Relaxed structures: Pm-3m BaSnO3(110) on Fd-3m Y2Ti2O7(110)

3 cells of BaSnO3(110) on 1 of Y2Ti2O7(110), with [1-11] along [1-10]; the film is strained by −0.2% and −0.2% in the plane and +0.2% along its normal. The learned potential PET-MAD placed the film on the substrate, for up to three pairs of terminations. DFT then relaxed up to 6 Å on each side of the interface, with the rest of the substrate held and the rest of the film rigid, and the same atoms of each slab alone.

The interface (21 Ba, 147 O, 21 Sn, 24 Ti and 24 Y atoms), relaxed in r2SCAN+rVV10:
237
Lattice="7.1271 0 0 0 10.0793 0 0 0 56" pbc="T T F"
O 2 2.576 6.706
O 5.124 2.575 6.703
Y 7.125 4.025 7.024
Ti 3.562 3.559 7.06
O 2.16 5.068 7.24
O 4.972 5.071 7.241
O 0.002 5.932 8.326
O 3.562 0.152 8.648
O 3.564 7.019 8.639
O 0 9.928 8.598
Y 1.793 1.359 8.681
Y 5.333 1.358 8.681
O 7.126 2.785 8.719
Ti 1.869 6.147 8.732
Ti 5.257 6.149 8.73
O 3.563 3.017 8.775
O 1.45 7.645 9.992
O 5.677 7.645 9.992
O 2 5.03 10.163
O 5.125 5.031 10.161
Y 3.565 8.757 10.181
Ti 0 8.946 10.161
Ti 3.565 3.728 10.635
Y 0.001 3.649 10.678
O 1.444 0.04 10.793
O 5.68 0.04 10.79
O 2.118 2.55 10.837
O 5.009 2.55 10.838
O 3.563 4.652 12.233
Y 5.402 6.449 12.238
Y 1.722 6.451 12.236
O 3.562 7.64 12.176
O 7.126 8.039 12.239
O 3.566 0.519 12.302
Ti 1.795 1.181 12.271
Ti 5.347 1.183 12.272
O 0 2.076 12.284
O 7.125 5.097 12.29
O 1.461 0 13.716
O 5.666 0 13.716
O 2.103 2.52 13.716
O 5.024 2.52 13.716
Y 0 3.78 14.037
Ti 3.564 3.78 14.037
Ti 0 8.819 14.037
Y 3.564 8.819 14.037
O 2.103 5.04 14.358
O 5.024 5.04 14.358
O 1.461 7.559 14.358
O 5.666 7.559 14.358
O 3.564 0 15.819
Y 1.782 1.26 15.819
Y 5.345 1.26 15.819
O 0 2.52 15.819
O 3.564 2.974 15.819
O 0 5.494 15.819
Ti 1.782 6.3 15.819
Ti 5.345 6.3 15.819
O 3.564 7.106 15.819
O 0 9.625 15.819
O 2.103 5.04 17.28
O 5.024 5.04 17.28
O 1.461 7.559 17.28
O 5.666 7.559 17.28
Y 0 3.78 17.601
Ti 3.564 3.78 17.601
Ti 0 8.819 17.601
Y 3.564 8.819 17.601
O 1.461 0 17.922
O 5.666 0 17.922
O 2.103 2.52 17.922
O 5.024 2.52 17.922
O 3.564 0.454 19.383
Ti 1.782 1.26 19.383
Ti 5.345 1.26 19.383
O 0 2.066 19.383
O 3.564 4.586 19.383
O 0 5.04 19.383
Y 1.782 6.3 19.383
Y 5.345 6.3 19.383
O 3.564 7.559 19.383
O 0 8.013 19.383
O 1.461 0 20.843
O 5.666 0 20.843
O 2.103 2.52 20.843
O 5.024 2.52 20.843
Y 0 3.78 21.164
Ti 3.564 3.78 21.164
Ti 0 8.819 21.164
Y 3.564 8.819 21.164
O 2.103 5.04 21.485
O 5.024 5.04 21.485
O 1.461 7.559 21.485
O 5.666 7.559 21.485
O 3.534 0.04 22.921
Y 1.803 1.358 22.86
Y 5.287 1.377 22.939
O 3.553 3.004 22.949
O 7.126 5.509 22.945
Ti 1.785 6.245 22.948
Ti 5.355 6.264 22.905
O 3.563 7.088 22.916
O 0.031 9.654 22.945
O 0.002 2.578 22.994
O 1.405 7.634 24.254
O 5.648 7.586 24.343
O 2.165 5.082 24.445
O 5.019 5.103 24.448
Y 3.47 8.689 24.603
Ti 7.103 8.716 24.602
O 5.618 0.018 24.914
Y 0.036 3.812 24.922
Ti 3.601 3.931 24.966
O 5.046 2.601 25.084
O 2.122 2.601 25.152
O 1.411 10.048 25.156
Ti 5.417 1.141 26.29
Ti 1.721 1.25 26.374
O 3.558 7.635 26.405
O 3.573 0.642 26.467
O 0 2.031 26.505
Y 5.344 6.343 26.467
O 6.977 8.005 26.504
O 0.015 5.144 26.584
O 3.683 4.648 26.705
Y 1.908 6.05 27.107
O 5.802 0.013 27.753
Ti 0.312 8.98 27.991
Y 3.677 9.139 28.103
O 1.527 0.363 28.154
O 1.797 7.884 28.308
O 4.553 6.933 28.781
O 1.729 5.063 29.189
O 4.038 1.693 29.254
O 6.762 8.558 29.613
Ba 4.089 4.261 29.811
O 3.912 9.191 30.395
Ba 6.311 0.911 30.488
Sn 2.865 0.973 30.637
O 1.478 2.454 30.607
Sn 0.616 4.271 30.645
O 6.423 5.781 30.642
Sn 5.302 7.497 30.559
Ba 1.698 7.437 30.76
O 6.32 3.338 31.84
O 4.028 6.666 31.945
O 1.623 10.024 31.883
O 4.003 1.603 32.167
O 1.677 4.988 32.166
O 6.303 8.345 32.176
O 6.471 0.881 33.469
Ba 1.7 2.535 33.539
Sn 5.254 2.554 33.463
Sn 2.921 5.868 33.503
Ba 6.419 5.875 33.509
O 1.714 7.582 33.53
Ba 4.068 9.241 33.513
Sn 0.488 9.253 33.479
O 4.092 4.21 33.589
O 1.701 0.014 34.949
O 4.077 1.693 34.949
O 6.453 3.373 34.949
O 1.701 5.053 34.949
O 4.077 6.733 34.949
O 6.453 8.413 34.949
Sn 2.889 0.854 36.41
Ba 6.453 0.854 36.41
O 1.701 2.533 36.41
Sn 0.513 4.213 36.41
Ba 4.077 4.213 36.41
O 6.453 5.893 36.41
Ba 1.701 7.573 36.41
Sn 5.265 7.573 36.41
O 4.077 9.253 36.41
O 1.701 0.014 37.871
O 4.077 1.693 37.871
O 6.453 3.373 37.871
O 1.701 5.053 37.871
O 4.077 6.733 37.871
O 6.453 8.413 37.871
O 6.453 0.854 39.332
Ba 1.701 2.533 39.332
Sn 5.265 2.533 39.332
O 4.077 4.213 39.332
Sn 2.889 5.893 39.332
Ba 6.453 5.893 39.332
O 1.701 7.573 39.332
Sn 0.513 9.253 39.332
Ba 4.077 9.253 39.332
O 1.701 0.014 40.793
O 4.077 1.693 40.793
O 6.453 3.373 40.793
O 1.701 5.053 40.793
O 4.077 6.733 40.793
O 6.453 8.413 40.793
Sn 2.889 0.854 42.255
Ba 6.453 0.854 42.255
O 1.701 2.533 42.255
Sn 0.513 4.213 42.255
Ba 4.077 4.213 42.255
O 6.453 5.893 42.255
Ba 1.701 7.573 42.255
Sn 5.265 7.573 42.255
O 4.077 9.253 42.255
O 1.701 0.014 43.716
O 4.077 1.693 43.716
O 6.453 3.373 43.716
O 1.701 5.053 43.716
O 4.077 6.733 43.716
O 6.453 8.413 43.716
Ba 1.678 2.519 45.14
Ba 6.43 5.878 45.14
Ba 4.054 9.238 45.14
O 6.466 0.863 45.188
Sn 5.26 2.53 45.186
O 4.09 4.223 45.188
Sn 2.884 5.89 45.186
O 1.715 7.583 45.188
Sn 0.509 9.25 45.186
O 3.962 1.613 46.454
O 1.587 4.973 46.454
O 6.338 8.333 46.454
O 6.333 3.29 46.815
O 3.957 6.65 46.815
O 1.581 10.01 46.815
Sn 2.939 0.887 48.026
Sn 0.563 4.247 48.026
Sn 5.314 7.606 48.026
O 1.462 2.364 48.128
O 6.214 5.724 48.128
O 3.838 9.084 48.128
Ba 6.337 0.773 48.265
Ba 3.961 4.132 48.265
Ba 1.585 7.492 48.265
O 4.157 1.754 49.276
O 1.781 5.114 49.276
O 6.532 8.473 49.276

The strained slab of Pm-3m BaSnO3(110) alone (21 Ba, 63 O and 21 Sn atoms), relaxed in r2SCAN+rVV10:
105
Lattice="7.1271 0 0 0 10.0793 0 0 0 33.6" pbc="T T F"
O 4.143 1.748 6.862
O 1.767 5.109 6.862
O 6.519 8.469 6.863
Ba 6.336 0.78 7.862
Ba 3.96 4.139 7.855
Ba 1.584 7.5 7.862
O 1.47 2.38 8.026
O 6.221 5.739 8.024
O 3.845 9.098 8.026
Sn 2.932 0.893 8.112
Sn 0.556 4.253 8.112
Sn 5.308 7.613 8.112
O 6.335 3.3 9.329
O 3.96 6.658 9.329
O 1.583 10.02 9.329
O 3.961 1.62 9.68
O 1.584 4.982 9.681
O 6.336 8.34 9.681
Sn 5.255 2.536 10.945
Sn 2.879 5.895 10.945
Sn 0.503 9.255 10.945
O 6.456 0.866 10.954
Ba 1.671 2.522 10.987
O 4.08 4.225 10.955
Ba 6.422 5.881 10.987
O 1.705 7.585 10.954
Ba 4.047 9.241 10.988
O 1.693 0.017 12.418
O 4.068 1.697 12.418
O 6.444 3.377 12.418
O 1.693 5.057 12.418
O 4.068 6.737 12.418
O 6.444 8.416 12.418
Sn 2.88 0.857 13.879
Ba 6.444 0.857 13.879
O 1.693 2.537 13.879
Sn 0.505 4.217 13.879
Ba 4.068 4.217 13.879
O 6.444 5.896 13.879
Ba 1.693 7.576 13.879
Sn 5.256 7.576 13.879
O 4.068 9.256 13.879
O 1.693 0.017 15.34
O 4.068 1.697 15.34
O 6.444 3.377 15.34
O 1.693 5.057 15.34
O 4.068 6.737 15.34
O 6.444 8.416 15.34
O 6.444 0.857 16.801
Ba 1.693 2.537 16.801
Sn 5.256 2.537 16.801
O 4.068 4.217 16.801
Sn 2.88 5.896 16.801
Ba 6.444 5.896 16.801
O 1.693 7.576 16.801
Sn 0.505 9.256 16.801
Ba 4.068 9.256 16.801
O 1.693 0.017 18.262
O 4.068 1.697 18.262
O 6.444 3.377 18.262
O 1.693 5.057 18.262
O 4.068 6.737 18.262
O 6.444 8.416 18.262
Sn 2.88 0.857 19.724
Ba 6.444 0.857 19.724
O 1.693 2.537 19.724
Sn 0.505 4.217 19.724
Ba 4.068 4.217 19.724
O 6.444 5.896 19.724
Ba 1.693 7.576 19.724
Sn 5.256 7.576 19.724
O 4.068 9.256 19.724
O 1.693 0.017 21.185
O 4.068 1.697 21.185
O 6.444 3.377 21.185
O 1.693 5.057 21.185
O 4.068 6.737 21.185
O 6.444 8.416 21.185
Ba 1.67 2.522 22.609
Ba 6.421 5.882 22.609
Ba 4.045 9.242 22.609
O 6.457 0.867 22.657
Sn 5.252 2.534 22.655
O 4.082 4.226 22.657
Sn 2.876 5.893 22.655
O 1.706 7.586 22.657
Sn 0.5 9.253 22.655
O 3.954 1.617 23.923
O 1.578 4.976 23.923
O 6.329 8.336 23.923
O 6.324 3.294 24.284
O 3.949 6.654 24.284
O 1.573 10.013 24.284
Sn 2.93 0.89 25.495
Sn 0.555 4.25 25.495
Sn 5.306 7.61 25.495
O 1.454 2.368 25.597
O 6.205 5.728 25.597
O 3.83 9.087 25.597
Ba 6.328 0.776 25.734
Ba 3.953 4.136 25.734
Ba 1.577 7.495 25.734
O 4.148 1.757 26.745
O 1.772 5.117 26.745
O 6.524 8.477 26.745
